Relaxed crystal structures

VCrMn2Fe2Ge2 (R3m), relaxed in revTPSS:
{"group": "R3m", "cell": {"a": 3.989, "c": 19.576}, "sites": [["Ge", "3a", 0, 0, 0], ["Mn", "3a", 0, 0, 0.1243], ["V", "3a", 0, 0, 0.25], ["Fe", "3a", 0, 0, 0.3747], ["Ge", "3a", 0, 0, 0.4997], ["Mn", "3a", 0, 0, 0.6254], ["Cr", "3a", 0, 0, 0.75], ["Fe", "3a", 0, 0, 0.875]]}

Ti3Mn4FeCo4Ge4 (R3m), relaxed in r2SCAN:
{"group": "R3m", "cell": {"a": 8.178, "c": 10.006}, "sites": [["Mn", "3a", 0, 0, 0], ["Ti", "9b", 0.1657, 0.8343, 0.3294], ["Ge", "3a", 0, 0, 0.4967], ["Ge", "9b", 0.8344, 0.1656, 0.1641], ["Fe", "3a", 0, 0, 0.2439], ["Mn", "9b", 0.8384, 0.1616, 0.9163], ["Co", "3a", 0, 0, 0.7471], ["Co", "9b", 0.1673, 0.8327, 0.0812]]}

Ti3Mn4Co5Ge4 (R3m), relaxed in r2SCAN:
{"group": "R3m", "cell": {"a": 8.185, "c": 10}, "sites": [["Mn", "3a", 0, 0, 0], ["Ti", "9b", 0.1665, 0.8335, 0.3302], ["Ge", "3a", 0, 0, 0.4981], ["Ge", "9b", 0.8333, 0.1667, 0.1641], ["Co", "3a", 0, 0, 0.2447], ["Mn", "9b", 0.8378, 0.1622, 0.9161], ["Co", "3a", 0, 0, 0.7475], ["Co", "9b", 0.1669, 0.8331, 0.0812]]}

Ti2VMn5Co4Ge4 (P-42m), relaxed in r2SCAN:
{"group": "P-42m", "cell": {"a": 5.76, "c": 5.78}, "sites": [["Mn", "1a", 0, 0, 0], ["V", "1d", 0.5, 0.5, 0], ["Ti", "2f", 0.5, 0, 0.5], ["Ge", "1b", 0.5, 0.5, 0.5], ["Ge", "1c", 0, 0, 0.5], ["Ge", "2e", 0.5, 0, 0], ["Mn", "4n", 0.2485, 0.2485, 0.2391], ["Co", "4n", 0.2514, 0.2514, 0.7504]]}
